Relaxed structures: Fm-3m KCl(100) on P2/c InTaO4(010)

5 cells of KCl(100) on 4 of InTaO4(010), with [031] along [100]; the film is strained by +4.8% and −2.2% in the plane and +0.0% along its normal. The learned potential PET-MAD placed the film on the substrate, for up to three pairs of terminations. DFT then relaxed up to 6 Å on each side of the interface, with the rest of the substrate held and the rest of the film rigid, and the same atoms of each slab alone.

The interface (30 Cl, 32 In, 30 K, 128 O and 32 Ta atoms), relaxed in r2SCAN+rVV10:
252
Lattice="9.6746 0 0 0.2394 10.3214 0 0 0 53.76" pbc="T T F"
O 3.59 0.309 7.057
O 8.427 0.309 7.057
O 1.304 2.278 7.057
O 6.141 2.278 7.057
O 3.709 5.47 7.057
O 8.546 5.47 7.057
O 1.424 7.439 7.057
O 6.261 7.439 7.057
In 4.924 3.875 7.595
In 9.762 3.875 7.595
In 5.044 9.036 7.595
In 9.881 9.036 7.595
Ta 2.445 1.293 8.176
Ta 7.283 1.293 8.176
Ta 2.565 6.453 8.176
Ta 7.402 6.453 8.176
O 3.54 2.853 8.695
O 8.378 2.853 8.695
O 1.474 4.894 8.695
O 6.312 4.894 8.695
O 3.66 8.014 8.695
O 8.497 8.014 8.695
O 1.594 10.054 8.695
O 6.432 10.054 8.695
O 3.467 0.305 9.844
O 8.305 0.305 9.844
O 1.427 2.276 9.842
O 6.264 2.276 9.842
O 3.587 5.466 9.844
O 8.424 5.466 9.844
O 1.546 7.436 9.842
O 6.384 7.436 9.842
Ta 2.508 3.87 10.29
Ta 7.345 3.87 10.29
Ta 2.628 9.031 10.29
Ta 7.465 9.031 10.29
In 0.03 1.29 11.096
In 4.867 1.29 11.096
In 0.149 6.451 11.096
In 4.987 6.451 11.096
O 3.743 3.086 11.47
O 8.581 3.086 11.47
O 1.271 4.654 11.469
O 6.108 4.654 11.469
O 3.863 8.247 11.47
O 8.7 8.247 11.47
O 1.391 9.814 11.469
O 6.228 9.814 11.469
O 3.685 0.511 12.824
O 8.523 0.511 12.824
O 1.212 2.07 12.824
O 6.049 2.07 12.824
O 3.805 5.671 12.824
O 8.642 5.671 12.824
O 1.331 7.23 12.824
O 6.169 7.23 12.824
In 0.09 3.87 13.165
In 4.927 3.87 13.165
In 0.21 9.031 13.165
In 5.047 9.031 13.165
Ta 2.449 1.29 14.025
Ta 7.286 1.29 14.025
Ta 2.568 6.451 14.025
Ta 7.406 6.451 14.025
O 3.526 2.906 14.437
O 8.363 2.906 14.437
O 1.491 4.835 14.437
O 6.329 4.835 14.437
O 3.645 8.067 14.437
O 8.483 8.067 14.437
O 1.611 9.996 14.437
O 6.448 9.996 14.437
O 3.466 0.326 15.617
O 8.303 0.326 15.617
O 1.431 2.255 15.617
O 6.269 2.255 15.617
O 3.585 5.486 15.617
O 8.423 5.486 15.617
O 1.551 7.415 15.617
O 6.388 7.415 15.617
Ta 2.508 3.87 16.03
Ta 7.346 3.87 16.03
Ta 2.628 9.031 16.03
Ta 7.465 9.031 16.03
In 0.03 1.29 16.889
In 4.867 1.29 16.889
In 0.15 6.451 16.889
In 4.987 6.451 16.889
O 3.745 3.091 17.23
O 8.583 3.091 17.23
O 1.272 4.65 17.23
O 6.109 4.65 17.23
O 3.865 8.252 17.23
O 8.702 8.252 17.23
O 1.391 9.811 17.23
O 6.229 9.811 17.23
O 3.685 0.511 18.606
O 8.523 0.511 18.606
O 1.212 2.07 18.606
O 6.049 2.07 18.606
O 3.805 5.671 18.606
O 8.642 5.671 18.606
O 1.331 7.23 18.606
O 6.169 7.23 18.606
In 0.09 3.87 18.947
In 4.927 3.87 18.947
In 0.21 9.031 18.947
In 5.047 9.031 18.947
Ta 2.449 1.29 19.806
Ta 7.286 1.29 19.806
Ta 2.568 6.451 19.806
Ta 7.406 6.451 19.806
O 3.526 2.906 20.219
O 8.363 2.906 20.219
O 1.491 4.835 20.219
O 6.329 4.835 20.219
O 3.645 8.067 20.219
O 8.483 8.067 20.219
O 1.611 9.996 20.219
O 6.448 9.996 20.219
O 3.466 0.326 21.399
O 8.303 0.326 21.399
O 1.431 2.255 21.399
O 6.269 2.255 21.399
O 3.585 5.486 21.399
O 8.423 5.486 21.399
O 1.551 7.415 21.399
O 6.388 7.415 21.399
Ta 2.508 3.87 21.811
Ta 7.346 3.87 21.811
Ta 2.628 9.031 21.811
Ta 7.465 9.031 21.811
In 0.03 1.29 22.671
In 4.867 1.29 22.671
In 0.15 6.451 22.671
In 4.987 6.451 22.671
O 3.745 3.091 23.012
O 8.583 3.091 23.012
O 1.272 4.65 23.012
O 6.109 4.65 23.012
O 3.865 8.252 23.012
O 8.702 8.252 23.012
O 1.391 9.811 23.012
O 6.229 9.811 23.012
O 3.678 0.512 24.393
O 8.53 0.493 24.363
O 1.229 2.06 24.385
O 6.044 2.07 24.357
O 3.793 5.684 24.402
O 8.647 5.669 24.361
O 1.335 7.225 24.409
O 6.16 7.242 24.374
In 0.117 3.876 24.724
In 4.907 3.866 24.724
In 0.231 9.034 24.732
In 5.023 9.026 24.73
Ta 7.283 1.279 25.537
Ta 7.41 6.457 25.546
Ta 2.452 1.287 25.596
Ta 2.566 6.453 25.611
O 8.367 2.883 25.924
O 6.342 4.841 25.923
O 3.528 2.896 26.018
O 1.501 4.841 26.012
O 3.625 8.075 26.021
O 8.472 8.069 25.953
O 1.616 10.003 26.032
O 6.448 9.994 25.961
O 6.233 2.273 27.11
O 8.475 5.472 27.123
O 3.494 0.318 27.218
O 8.305 0.334 27.169
O 1.383 2.304 27.158
O 3.622 5.436 27.195
O 6.386 7.388 27.198
O 1.541 7.436 27.256
Ta 7.362 3.873 27.519
Ta 7.456 9.025 27.573
Ta 2.513 3.854 27.657
Ta 2.635 9.039 27.679
In 4.94 1.307 28.384
In 9.691 1.335 28.367
In 4.984 6.391 28.421
In 9.769 6.445 28.422
O 8.454 2.964 28.718
O 6.23 4.735 28.697
O 8.681 8.224 28.727
O 1.385 4.814 28.809
O 3.857 8.156 28.784
O 6.285 9.864 28.761
O 3.566 2.855 28.853
O 1.511 10.033 28.856
Cl 8.902 6.222 30.925
K 2.664 0.842 31.011
Cl 5.545 1.379 31.029
K 7.22 3.801 31.019
Cl 4.793 5.778 31.003
K 9.284 9.275 31.046
Cl 0.048 1.932 31.147
K 5.296 8.657 31.061
K 1.924 5.025 31.329
Cl 2.306 8.247 31.589
Cl 3.217 1.59 34.136
K 6.139 0.704 34.215
Cl 7.209 3.701 34.219
K 4.418 4.852 34.181
K 8.321 6.697 34.168
Cl 5.487 7.957 34.206
Cl 9.191 9.759 34.217
K 0.327 2.476 34.256
Cl 1.455 5.485 34.334
K 2.473 8.755 34.397
Cl 6.166 0.564 37.349
K 3.287 1.596 37.349
Cl 0.409 2.628 37.349
K 7.205 3.66 37.349
Cl 4.327 4.693 37.349
K 1.448 5.725 37.349
Cl 8.244 6.757 37.349
K 5.366 7.789 37.349
Cl 2.487 8.821 37.349
K 9.284 9.853 37.349
K 6.166 0.564 40.469
Cl 3.287 1.596 40.469
K 0.409 2.628 40.469
Cl 7.205 3.66 40.469
K 4.327 4.693 40.469
Cl 1.448 5.725 40.469
K 8.244 6.757 40.469
Cl 5.366 7.789 40.469
K 2.487 8.821 40.469
Cl 9.284 9.853 40.469
Cl 6.162 0.558 43.589
K 3.299 1.604 43.591
Cl 0.405 2.622 43.589
K 7.217 3.668 43.591
Cl 4.323 4.687 43.589
K 1.46 5.733 43.591
Cl 8.241 6.751 43.589
K 5.377 7.797 43.591
Cl 2.484 8.815 43.589
K 9.295 9.861 43.591
K 6.167 0.562 46.686
Cl 3.287 1.591 46.707
K 0.41 2.627 46.686
Cl 7.205 3.655 46.707
K 4.328 4.691 46.686
Cl 1.448 5.72 46.707
K 8.246 6.755 46.686
Cl 5.366 7.784 46.707
K 2.489 8.819 46.686
Cl 9.284 9.848 46.707

The strained slab of Fm-3m KCl(100) alone (30 Cl and 30 K atoms), relaxed in r2SCAN+rVV10:
60
Lattice="9.6746 0 0 0.2394 10.3214 0 0 0 28.8" pbc="T T F"
Cl 6.16 0.558 6.613
K 3.287 1.589 6.636
Cl 0.408 2.627 6.609
K 7.206 3.656 6.639
Cl 4.324 4.684 6.612
K 1.446 5.731 6.635
Cl 8.237 6.757 6.612
K 5.363 7.786 6.641
Cl 2.482 8.815 6.604
K 9.282 9.854 6.637
K 6.166 0.566 9.722
Cl 3.286 1.591 9.721
K 0.412 2.634 9.722
Cl 7.206 3.658 9.724
K 4.328 4.688 9.717
Cl 1.449 5.723 9.723
K 8.246 6.753 9.723
Cl 5.361 7.786 9.724
K 2.487 8.828 9.718
Cl 9.28 9.854 9.723
Cl 6.161 0.562 12.839
K 3.282 1.594 12.839
Cl 0.404 2.626 12.839
K 7.2 3.659 12.839
Cl 4.322 4.691 12.839
K 1.443 5.723 12.839
Cl 8.239 6.755 12.839
K 5.361 7.787 12.839
Cl 2.482 8.819 12.839
K 9.279 9.851 12.839
K 6.161 0.562 15.958
Cl 3.282 1.594 15.958
K 0.404 2.626 15.958
Cl 7.2 3.659 15.958
K 4.322 4.691 15.958
Cl 1.443 5.723 15.958
K 8.239 6.755 15.958
Cl 5.361 7.787 15.958
K 2.482 8.819 15.958
Cl 9.279 9.851 15.958
Cl 6.157 0.556 19.079
K 3.294 1.602 19.08
Cl 0.4 2.62 19.079
K 7.212 3.666 19.08
Cl 4.318 4.685 19.079
K 1.455 5.731 19.08
Cl 8.236 6.749 19.079
K 5.372 7.795 19.08
Cl 2.479 8.813 19.079
K 9.29 9.859 19.08
K 6.162 0.56 22.175
Cl 3.282 1.589 22.196
K 0.405 2.625 22.175
Cl 7.2 3.653 22.196
K 4.323 4.689 22.175
Cl 1.443 5.718 22.196
K 8.241 6.753 22.175
Cl 5.361 7.782 22.196
K 2.484 8.817 22.175
Cl 9.279 9.846 22.196
